Relaxed structures: NbB2 on In2AsP(001)

The contact is strained to fit the semiconductor's face, in one or more orientations, and the learned potential PET-MAD chose the terminations. DFT then relaxed each cell, with the semiconductor's middle held.

A periodic cell with two interfaces (As30B100In54Nb60P32), relaxed in r2SCAN:
276
Lattice="8.4947 4.2479 0 -8.4947 8.4958 0 3.0854 2.897 43.331" pbc="T T T"
As -2.124 4.248 1.5
As 2.124 4.248 1.5
As 6.371 4.248 1.5
As -6.371 8.496 1.5
As -2.124 8.496 1.5
As 2.124 8.496 1.5
In 2.124 2.124 3.049
In -2.124 6.372 3.049
In 2.124 6.372 3.049
In 6.371 6.372 3.049
In -2.124 10.62 3.049
In 2.124 10.62 3.049
P 0 2.124 4.501
P -4.247 6.372 4.501
P 0 6.372 4.501
P 4.247 6.372 4.501
P -4.247 10.62 4.501
P 0 10.62 4.501
In 0 4.248 5.954
In 4.247 4.248 5.954
In -4.247 8.496 5.954
In 0 8.496 5.954
In 4.247 8.496 5.954
In 0 12.744 5.954
As -2.124 4.248 7.501
As 2.124 4.248 7.501
As 6.371 4.248 7.501
As -6.371 8.496 7.501
As -2.124 8.496 7.501
As 2.124 8.496 7.501
In -2.138 6.355 9.033
In -2.031 10.634 9.035
In 2.132 10.628 9.037
In 2.067 2.108 9.055
In 2.032 6.374 9.06
In 6.462 6.388 9.067
P 4.253 6.533 10.379
P -4.218 10.488 10.358
P -4.256 6.258 10.499
P 0.077 10.791 10.548
P 0.027 2.101 10.606
P -0.094 6.16 10.555
In 4.169 4.26 11.491
In -0.035 8.474 11.536
In -3.919 8.382 11.9
In 4.138 8.444 12.164
In 0.178 12.868 12.346
In -0.267 3.998 12.392
As 6.14 4.071 13.11
As 2.217 4.769 13.07
As 1.576 8.024 13.721
As -1.702 9.136 13.669
As -2.494 5.97 13.759
As -5.185 10.091 13.8
P 2.49 11.13 13.953
Nb -3.853 7.996 15.059
Nb 3.762 9.155 15.129
Nb -1.316 4.132 15.235
Nb 6.378 5.42 15.218
Nb 2.852 6.237 15.196
Nb -0.504 7.151 15.227
Nb 0.444 10.076 15.207
Nb -2.955 10.978 15.186
Nb 1.31 13.072 15.181
Nb 2.083 3.349 15.258
B -0.011 2.235 15.922
B 5.074 7.289 15.919
B 4.221 4.369 15.976
B 0.761 5.222 15.983
B -2.601 6.041 15.981
B -1.719 9.047 16.045
B -5.107 9.91 15.997
B 2.545 11.142 15.981
B -0.827 12.012 15.967
B 1.649 8.171 16.056
B 8.071 4.999 16.834
B 4.642 5.841 16.831
B -2.183 7.552 16.849
B -5.518 8.4 16.837
B 5.476 8.796 16.832
B 3.802 2.89 16.86
B 0.378 3.727 16.86
B 1.233 6.688 16.874
B 2.107 9.655 16.867
B -1.288 10.533 16.863
Nb 4.218 10.732 17.735
Nb 1.672 1.81 17.798
Nb 5.934 3.935 17.76
Nb 2.508 4.796 17.787
Nb -0.892 5.652 17.772
Nb 6.784 6.912 17.789
Nb 3.388 7.759 17.77
Nb -0.04 8.613 17.781
Nb -3.428 9.459 17.77
Nb 0.84 11.571 17.751
B 8.064 4.998 18.647
B 4.649 5.845 18.641
B -5.538 8.397 18.635
B 5.482 8.821 18.636
B 3.8 2.879 18.651
B 0.389 3.728 18.659
B 1.234 6.693 18.665
B -2.162 7.544 18.652
B 2.107 9.669 18.65
B -1.297 10.53 18.652
B 4.228 4.363 19.524
B 0.814 5.215 19.536
B -2.584 6.063 19.52
B 8.466 6.486 19.53
B 5.071 7.334 19.522
B 1.673 8.183 19.526
B -1.729 9.035 19.526
B -5.117 9.886 19.52
B 2.531 11.155 19.517
B -0.862 12.01 19.525
Nb 2.095 3.301 20.428
Nb -1.313 4.154 20.424
Nb 6.346 5.422 20.424
Nb 2.948 6.274 20.427
Nb -0.446 7.123 20.437
Nb -3.862 7.977 20.409
Nb 3.796 9.252 20.416
Nb 0.408 10.097 20.424
Nb -2.995 10.951 20.423
Nb 1.269 13.071 20.423
B 4.225 4.366 21.293
B 0.825 5.209 21.301
B -2.581 6.06 21.292
B 8.473 6.488 21.298
B 5.073 7.333 21.292
B 1.681 8.181 21.294
B -1.725 9.034 21.293
B -5.122 9.892 21.289
B 2.525 11.158 21.292
B -0.869 12.013 21.291
B 3.796 2.88 22.169
B 0.4 3.727 22.179
B 8.047 5.001 22.171
B 4.65 5.851 22.173
B 1.253 6.7 22.177
B -2.153 7.55 22.169
B 5.497 8.826 22.175
B 2.103 9.671 22.174
B -1.298 10.518 22.169
B 2.95 12.646 22.173
Nb 1.675 1.816 23.042
Nb 5.927 3.942 23.039
Nb 2.527 4.791 23.042
Nb -0.86 5.644 23.042
Nb 6.771 6.918 23.031
Nb 3.38 7.757 23.043
Nb -0.01 8.606 23.042
Nb -3.435 9.463 23.029
Nb 4.214 10.732 23.041
Nb 0.824 11.584 23.036
B 3.793 2.879 23.942
B 8.054 5.002 23.944
B 4.663 5.849 23.945
B -2.152 7.551 23.936
B 5.49 8.824 23.947
B 2.102 9.669 23.947
B -1.291 10.521 23.935
B 2.934 12.647 23.939
B 0.397 3.729 23.953
B 1.266 6.698 23.95
B 4.229 4.36 24.819
B 0.838 5.217 24.829
B -2.58 6.068 24.817
B 8.461 6.498 24.824
B 5.084 7.339 24.828
B 1.69 8.176 24.831
B -1.723 9.036 24.808
B -5.136 9.89 24.816
B 2.517 11.159 24.822
B -0.865 12.002 24.813
Nb 2.09 3.303 25.734
Nb 6.364 5.426 25.705
Nb 3.007 6.27 25.722
Nb -0.444 7.127 25.701
Nb -3.891 7.974 25.683
Nb 7.149 8.401 25.715
Nb 3.801 9.249 25.711
Nb 0.452 10.095 25.688
Nb -2.99 10.95 25.69
Nb 1.227 13.075 25.709
B 4.237 4.338 26.605
B 0.845 5.234 26.606
B 8.455 6.501 26.612
B 5.1 7.339 26.632
B 1.703 8.157 26.627
B -1.711 9.027 26.577
B -5.155 9.899 26.597
B 5.896 10.34 26.598
B 2.497 11.158 26.612
B -0.847 11.997 26.594
B 8.053 5.002 27.444
B 3.811 2.859 27.48
B 0.379 3.768 27.462
B 4.676 5.823 27.463
B 1.3 6.675 27.527
B -2.2 7.584 27.468
B 5.489 8.851 27.488
B 2.085 9.655 27.469
B -1.273 10.487 27.452
B 2.924 12.66 27.467
Nb 5.988 3.913 28.243
Nb -0.883 5.717 28.231
Nb -3.433 9.463 28.18
Nb 2.564 4.734 28.329
Nb 10.104 6.067 28.326
Nb 3.425 7.736 28.333
Nb -0.049 8.568 28.271
Nb 4.159 10.742 28.262
Nb 0.807 11.582 28.284
Nb 6.786 6.92 28.386
P 0.413 3.931 29.488
P 4.679 5.711 29.486
P 5.544 8.984 29.533
P -1.464 10.298 29.535
P 3.097 12.852 29.541
P 8.027 4.975 29.611
P 2.036 9.537 29.571
In 3 3.199 30.908
In -0.97 7.085 30.852
In 3.033 7.269 31.224
In 7.238 6.936 31.412
In 3.145 11.119 31.479
In -1.205 11.818 31.62
As 5.451 11.395 32.695
As 0.901 7.101 32.773
As 9.51 7.119 32.776
As -3.507 11.422 32.788
As 5.1 7.164 32.901
As 0.996 11.38 32.956
In -3.287 9.256 34.325
In 0.964 4.977 34.356
In 5.181 5.007 34.404
In 0.953 9.186 34.398
In 5.233 9.334 34.377
In 0.983 13.566 34.413
P 3.085 5.021 35.83
P 7.333 5.021 35.83
P -1.162 9.269 35.83
P 3.085 9.269 35.83
P 7.333 9.269 35.83
P 3.085 13.517 35.83
In 3.085 2.897 37.283
In -1.162 7.145 37.283
In 3.085 7.145 37.283
In 7.333 7.145 37.283
In -1.162 11.393 37.283
In 3.085 11.393 37.283
As 0.962 7.145 38.83
As 5.209 7.145 38.83
As 9.456 7.145 38.83
As -3.286 11.393 38.83
As 0.962 11.393 38.83
As 5.209 11.393 38.83
In 0.962 5.021 40.379
In 5.209 5.021 40.379
In -3.286 9.269 40.379
In 0.962 9.269 40.379
In 5.209 9.269 40.379
In 0.962 13.517 40.379
P 3.085 5.021 41.831
P 7.333 5.021 41.831
P -1.162 9.269 41.831
P 3.085 9.269 41.831
P 7.333 9.269 41.831
P 3.085 13.517 41.831
In 3.085 2.897 43.284
In -1.162 7.145 43.284
In 3.085 7.145 43.284
In 7.333 7.145 43.284
In -1.162 11.393 43.284
In 3.085 11.393 43.284

A periodic cell with two interfaces (As29B93In54Nb48P31), relaxed in r2SCAN:
255
Lattice="0 8.4958 0 -12.742 0 0 -1.8828 -0.9739 40.6688" pbc="T T T"
As -10.618 0 1.5
As -6.371 0 1.5
As -2.124 0 1.5
As -10.618 4.248 1.5
As -6.371 4.248 1.5
As -2.124 4.248 1.5
In -10.618 2.124 3.048
In -6.371 2.124 3.048
In -2.124 2.124 3.048
In -10.618 6.372 3.048
In -6.371 6.372 3.048
In -2.124 6.372 3.048
P -12.742 2.124 4.501
P -8.495 2.124 4.501
P -4.247 2.124 4.501
P -12.742 6.372 4.501
P -8.495 6.372 4.501
P -4.247 6.372 4.501
In -12.742 0 5.954
In -8.495 0 5.954
In -4.247 0 5.954
In -12.742 4.248 5.954
In -8.495 4.248 5.954
In -4.247 4.248 5.954
As -10.618 0 7.501
As -6.371 0 7.501
As -2.124 0 7.501
As -10.618 4.248 7.501
As -6.371 4.248 7.501
As -2.124 4.248 7.501
In -2.104 2.126 9.049
In -2.145 6.374 9.049
In -10.498 2.115 9.085
In -6.487 2.131 9.065
In -10.504 6.378 9.064
In -6.49 6.363 9.085
P -12.684 1.918 10.441
P -4.298 2.396 10.424
P -4.305 6.165 10.444
P -12.692 6.644 10.424
P -8.474 2.095 10.733
P -8.515 6.343 10.729
In -4.417 0.062 11.252
In -12.574 4.309 11.252
In -12.351 -0.004 12.343
In -9.111 -0.047 12.275
In -7.879 4.206 12.276
In -4.635 4.242 12.345
As -6.327 -0.284 12.976
As -1.689 3.903 12.973
As -10.663 3.958 12.977
As -2.561 8.16 12.976
B -10.883 2.691 14.526
B -1.349 2.694 14.541
B -6.109 6.937 14.521
B -2.897 6.942 14.539
B -7.708 2.793 14.694
B -4.514 2.782 14.684
B -12.475 7.032 14.689
B -9.283 7.041 14.694
Nb -10.862 0.374 14.985
Nb -4.511 0.434 14.967
Nb -6.13 4.623 14.979
Nb -12.479 4.68 14.974
Nb -7.705 0.432 15.058
Nb -1.304 0.418 15.083
B -6.109 2.233 15.143
Nb -9.285 4.679 15.06
Nb -2.94 4.667 15.081
B -10.88 6.479 15.143
B -12.476 2.199 15.172
B -9.284 2.204 15.185
B -2.937 2.217 15.223
B -4.512 6.445 15.168
B -7.708 6.452 15.183
B -1.31 6.464 15.219
B -12.449 1.127 16.665
B -9.307 1.12 16.68
B -6.111 1.115 16.66
B -2.91 1.114 16.669
B -10.879 5.362 16.663
B -7.684 5.37 16.68
B -4.54 5.374 16.66
B -1.338 5.361 16.67
Nb -10.882 2.942 17.021
Nb -4.52 2.96 17.05
Nb -1.321 2.951 17.032
Nb -6.105 7.192 17.017
Nb -2.926 7.195 17.031
Nb -7.698 2.956 17.056
Nb -12.473 7.206 17.058
Nb -9.291 7.203 17.057
B -4.515 0.526 17.338
B -12.474 4.773 17.342
B -10.882 0.534 17.369
B -7.706 0.538 17.381
B -1.323 0.538 17.393
B -9.285 4.785 17.384
B -6.11 4.783 17.364
B -2.927 4.785 17.391
B -12.477 3.645 18.739
B -4.514 7.892 18.732
B -9.295 3.644 18.756
B -6.109 3.649 18.764
B -2.914 3.642 18.754
B -10.882 7.897 18.77
B -7.694 7.892 18.752
B -1.332 7.891 18.758
Nb -12.474 1.23 19.132
Nb -9.3 1.24 19.137
Nb -6.108 1.233 19.12
Nb -2.917 1.235 19.119
Nb -10.882 5.483 19.123
Nb -7.696 5.483 19.133
Nb -4.516 5.476 19.13
Nb -1.333 5.483 19.119
B -10.888 3.074 19.446
B -6.101 7.32 19.438
B -2.923 7.328 19.446
B -7.698 3.08 19.464
B -4.513 3.076 19.46
B -1.325 3.081 19.452
B -12.479 7.323 19.467
B -9.292 7.328 19.467
B -10.892 1.934 20.845
B -7.7 1.942 20.849
B -4.506 1.941 20.843
B -1.323 1.936 20.845
B -6.101 6.182 20.834
B -2.923 6.188 20.835
B -12.479 6.191 20.859
B -9.29 6.188 20.852
Nb -7.691 -0.479 21.148
Nb -10.891 -0.477 21.185
Nb -4.506 -0.479 21.155
Nb -1.32 -0.478 21.179
Nb -12.482 3.771 21.159
Nb -9.294 3.767 21.165
Nb -6.102 3.778 21.178
Nb -2.924 3.77 21.176
B -12.478 1.369 21.548
B -9.299 1.367 21.54
B -6.103 1.372 21.537
B -2.917 1.375 21.545
B -10.882 5.615 21.546
B -7.69 5.616 21.536
B -4.514 5.617 21.535
B -1.328 5.622 21.544
B -12.478 0.232 22.938
B -9.286 0.229 22.903
B -6.1 0.239 22.896
B -2.927 0.246 22.927
B -10.889 4.474 22.907
B -7.699 4.477 22.906
B -4.511 4.483 22.923
B -1.329 4.483 22.908
Nb -7.705 2.068 23.242
Nb -9.268 6.317 23.246
Nb -6.092 6.315 23.244
Nb -10.902 2.07 23.254
Nb -4.508 2.077 23.259
Nb -1.323 2.062 23.276
Nb -12.482 6.321 23.277
Nb -2.927 6.325 23.255
B -4.52 -0.351 23.604
B -10.867 -0.348 23.639
B -7.691 -0.345 23.607
B -1.33 -0.338 23.629
B -12.46 3.904 23.629
B -9.301 3.911 23.624
B -6.121 3.914 23.627
B -2.914 3.901 23.616
B -9.325 2.801 25.039
B -6.072 2.813 25.021
B -10.873 7.023 25.038
B -7.649 7.072 25.044
B -1.379 7.055 25.022
B -12.487 2.829 25.131
B -2.932 2.805 25.069
B -4.505 7.051 25.083
Nb -6.075 0.335 25.234
Nb -9.307 0.375 25.241
Nb -1.352 4.594 25.232
Nb -12.458 0.414 25.35
Nb -2.949 0.364 25.309
Nb -10.865 4.572 25.272
Nb -4.496 4.634 25.31
Nb -7.707 4.662 25.257
B -10.885 2.272 25.719
B -4.537 2.294 25.736
B -1.351 2.279 25.719
B -6.087 6.532 25.676
B -2.907 6.515 25.715
P -7.661 2.23 26.205
P -12.505 6.465 26.207
P -9.304 6.491 26.245
P -10.735 1.037 27.253
P -1.349 0.999 27.259
P -4.629 1.131 27.287
P -2.798 5.273 27.27
As -6.253 5.219 27.364
In -10.476 3.612 28.183
In -6.119 7.633 28.454
In -10.396 7.235 28.614
In -6.151 2.885 28.715
In -1.863 3.142 28.68
In -1.944 7.317 28.693
As -8.412 3.282 30.05
As -12.406 3.317 30.093
As -8.227 7.596 30.106
As -4.006 3.267 30.229
As -12.512 7.454 30.199
As -4.082 7.557 30.188
In -8.227 5.392 31.649
In -12.494 1.171 31.671
In -8.28 1.215 31.693
In -12.507 5.352 31.748
In -4.011 5.418 31.727
In -4 1.157 31.758
P -10.377 1.15 33.168
P -6.13 1.15 33.168
P -1.883 1.15 33.168
P -10.377 5.398 33.168
P -6.13 5.398 33.168
P -1.883 5.398 33.168
In -10.377 3.274 34.621
In -6.13 3.274 34.621
In -1.883 3.274 34.621
In -10.377 7.522 34.621
In -6.13 7.522 34.621
In -1.883 7.522 34.621
As -12.501 3.274 36.168
As -8.254 3.274 36.168
As -4.006 3.274 36.168
As -12.501 7.522 36.168
As -8.254 7.522 36.168
As -4.006 7.522 36.168
In -12.501 1.15 37.716
In -8.254 1.15 37.716
In -4.006 1.15 37.716
In -12.501 5.398 37.716
In -8.254 5.398 37.716
In -4.006 5.398 37.716
P -10.377 1.15 39.169
P -6.13 1.15 39.169
P -1.883 1.15 39.169
P -10.377 5.398 39.169
P -6.13 5.398 39.169
P -1.883 5.398 39.169
In -10.377 3.274 40.622
In -6.13 3.274 40.622
In -1.883 3.274 40.622
In -10.377 7.522 40.622
In -6.13 7.522 40.622
In -1.883 7.522 40.622

A periodic cell with two interfaces (As24B89In45Nb54P27), relaxed in r2SCAN:
239
Lattice="-8.4947 4.2479 0 -4.2473 -8.4958 0 -1.8499 1.3107 43.6669" pbc="T T T"
As -10.618 -4.248 1.5
As -6.371 -4.248 1.5
As -10.618 0 1.5
As -6.371 0 1.5
As -2.124 0 1.5
In -6.371 -6.372 3.049
In -10.618 -2.124 3.049
In -6.371 -2.124 3.049
In -2.124 -2.124 3.049
In -6.371 2.124 3.049
P -4.247 -6.372 4.501
P -8.495 -2.124 4.501
P -4.247 -2.124 4.501
P -8.495 2.124 4.501
P -4.247 2.124 4.501
In -8.495 -4.248 5.954
In -4.247 -4.248 5.954
In -8.495 0 5.954
In -4.247 0 5.954
In -8.495 4.248 5.954
As -10.618 -4.248 7.501
As -6.371 -4.248 7.501
As -10.618 0 7.501
As -6.371 0 7.501
As -2.124 0 7.501
In -6.353 -6.399 9.017
In -2.102 -2.083 9.032
In -10.63 -2.164 9.053
In -6.374 -2.099 9.064
In -6.398 2.135 9.086
P -4.276 -6.539 10.498
P -8.506 -2.147 10.526
P -4.216 -1.943 10.517
P -4.201 2.111 10.466
P -8.543 2.214 10.536
In -4.12 -4.252 11.541
In -9.032 0.034 11.811
In -8.114 -4.279 11.918
In -4.45 0.156 12.171
In -8.759 4.195 12.358
As -10.173 -4.966 13.52
As -5.821 -3.668 13.563
As -11.21 -1.056 13.638
As -6.969 0.143 13.566
P -7.044 -6.688 13.986
P -9.966 1.85 13.971
Nb -5.008 1.174 15.143
Nb -4.968 -5.87 15.222
Nb -7.816 -4.544 15.203
Nb -3.548 -3.17 15.243
Nb -2.081 -0.279 15.179
Nb -7.768 2.475 15.199
Nb -10.635 -3.094 15.293
Nb -6.384 -1.724 15.297
Nb -9.216 -0.282 15.268
B -12.747 -3.824 16.037
B -4.246 -0.975 16.021
B -7.089 -6.623 16.067
B -9.916 -5.246 16.122
B -5.687 -3.842 16.143
B -8.512 -2.416 16.059
B -11.33 -0.973 16.146
B -7.096 0.414 16.142
B -9.923 1.808 16.087
B -5.663 -7.358 16.94
B -2.848 -1.696 16.943
B -8.51 -5.952 16.954
B -11.339 -4.548 16.956
B -4.257 -4.531 17.007
B -7.105 -3.128 16.986
B -9.909 -1.696 17.003
B -5.66 -0.268 16.951
B -8.503 1.129 16.985
Nb -6.383 -5.245 17.93
Nb -9.208 -3.835 17.905
Nb -12.051 -2.413 17.903
Nb -4.956 -2.397 17.897
Nb -7.8 -0.995 17.915
Nb -10.628 0.434 17.94
Nb -3.55 0.439 17.873
Nb -6.383 1.839 17.933
Nb -9.213 3.251 17.881
B -5.675 -7.363 18.789
B -8.503 -5.952 18.801
B -11.343 -4.536 18.797
B -4.259 -4.531 18.816
B -7.095 -3.124 18.808
B -9.917 -1.698 18.815
B -2.843 -1.693 18.791
B -5.662 -0.28 18.795
B -8.508 1.137 18.809
B -7.09 -6.66 19.707
B -9.921 -5.242 19.71
B -12.756 -3.83 19.698
B -5.673 -3.822 19.707
B -8.506 -2.412 19.713
B -11.339 -0.994 19.712
B -4.253 -0.983 19.694
B -7.088 0.425 19.71
B -9.921 1.846 19.71
Nb -4.97 -5.947 20.616
Nb -7.799 -4.538 20.626
Nb -10.635 -3.118 20.62
Nb -3.551 -3.108 20.619
Nb -6.38 -1.696 20.611
Nb -9.204 -0.288 20.622
Nb -2.136 -0.281 20.599
Nb -4.961 1.131 20.615
Nb -7.799 2.555 20.615
B -7.096 -6.66 21.509
B -9.921 -5.243 21.514
B -12.755 -3.823 21.507
B -5.674 -3.82 21.512
B -8.502 -2.405 21.51
B -11.338 -0.989 21.514
B -4.256 -0.988 21.509
B -7.09 0.428 21.509
B -9.919 1.843 21.509
B -5.676 -7.365 22.423
B -8.508 -5.951 22.429
B -11.336 -4.535 22.425
B -4.258 -4.532 22.423
B -7.09 -3.113 22.428
B -9.922 -1.7 22.426
B -2.844 -1.692 22.421
B -5.672 -0.285 22.424
B -8.505 1.134 22.422
Nb -6.388 -5.243 23.317
Nb -9.209 -3.825 23.32
Nb -12.046 -2.414 23.308
Nb -4.965 -2.402 23.316
Nb -7.8 -0.985 23.314
Nb -10.633 0.428 23.31
Nb -3.55 0.423 23.316
Nb -6.386 1.844 23.318
Nb -9.212 3.256 23.321
B -5.674 -7.362 24.231
B -8.516 -5.964 24.248
B -11.336 -4.531 24.231
B -4.259 -4.534 24.221
B -7.084 -3.102 24.249
B -9.922 -1.704 24.223
B -2.839 -1.695 24.225
B -5.677 -0.279 24.228
B -8.51 1.139 24.227
B -7.089 -6.661 25.133
B -9.924 -5.242 25.136
B -12.753 -3.815 25.131
B -5.673 -3.824 25.129
B -8.504 -2.408 25.132
B -11.338 -1.001 25.117
B -4.254 -0.987 25.136
B -7.094 0.428 25.132
B -9.922 1.844 25.135
Nb -4.953 -5.954 26.017
Nb -7.809 -4.532 26.046
Nb -10.637 -3.12 26.021
Nb -3.543 -3.114 26.004
Nb -6.379 -1.686 26.032
Nb -9.213 -0.276 26.022
Nb -2.128 -0.279 26.037
Nb -4.972 1.107 26.025
Nb -7.804 2.554 26.037
B -7.085 -6.671 26.944
B -5.669 -3.811 26.936
B -11.332 -0.997 26.933
B -4.232 -0.995 26.938
B -7.122 0.464 26.927
B -9.934 -5.25 26.967
B -12.761 -3.825 26.974
B -8.492 -2.403 26.953
B -9.926 1.844 26.972
B -8.529 -6.013 27.845
B -11.351 -4.544 27.833
B -4.237 -4.525 27.81
B -9.929 -1.686 27.823
B -5.667 -7.366 27.889
B -7.055 -3.082 27.88
B -2.858 -1.709 27.88
B -8.506 1.146 27.874
Nb -6.368 -5.248 28.624
Nb -7.762 -0.971 28.632
Nb -9.243 -3.834 28.681
Nb -12.002 -2.391 28.681
Nb -4.972 -2.416 28.667
Nb -10.64 0.413 28.675
Nb -3.536 0.414 28.67
Nb -6.356 1.832 28.742
Nb -9.256 3.262 28.733
P -8.389 -5.882 29.935
P -4.315 -4.514 29.889
P -5.671 -0.362 29.927
P -9.751 -1.584 29.964
P -7.162 3.844 30.005
In -1.94 0.539 31.289
In -10.202 1.562 31.316
In -5.909 -2.682 31.555
In -6.076 1.442 31.821
In -10.378 -3.155 31.972
As -12.71 -2.906 33.103
As -3.788 -2.861 33.119
As -8.055 -2.977 33.161
As -8.296 1.316 33.178
As -3.824 1.292 33.157
In -8.186 -5.111 34.735
In -12.478 -0.758 34.676
In -8.22 -0.819 34.716
In -3.976 -0.799 34.735
In -8.237 3.476 34.709
P -10.345 -5.061 36.166
P -6.097 -5.061 36.166
P -10.345 -0.813 36.166
P -6.097 -0.813 36.166
P -10.345 3.435 36.166
In -6.097 -7.185 37.619
In -10.345 -2.937 37.619
In -6.097 -2.937 37.619
In -10.345 1.311 37.619
In -6.097 1.311 37.619
As -12.468 -2.937 39.166
As -8.221 -2.937 39.166
As -3.974 -2.937 39.166
As -8.221 1.311 39.166
As -3.974 1.311 39.166
In -8.221 -5.061 40.714
In -12.468 -0.813 40.714
In -8.221 -0.813 40.714
In -3.974 -0.813 40.714
In -8.221 3.435 40.714
P -10.345 -5.061 42.167
P -6.097 -5.061 42.167
P -10.345 -0.813 42.167
P -6.097 -0.813 42.167
P -10.345 3.435 42.167
In -10.345 -2.937 43.62
In -6.097 -2.937 43.62
In -10.345 1.311 43.62
In -6.097 1.311 43.62
In -1.85 1.311 43.62
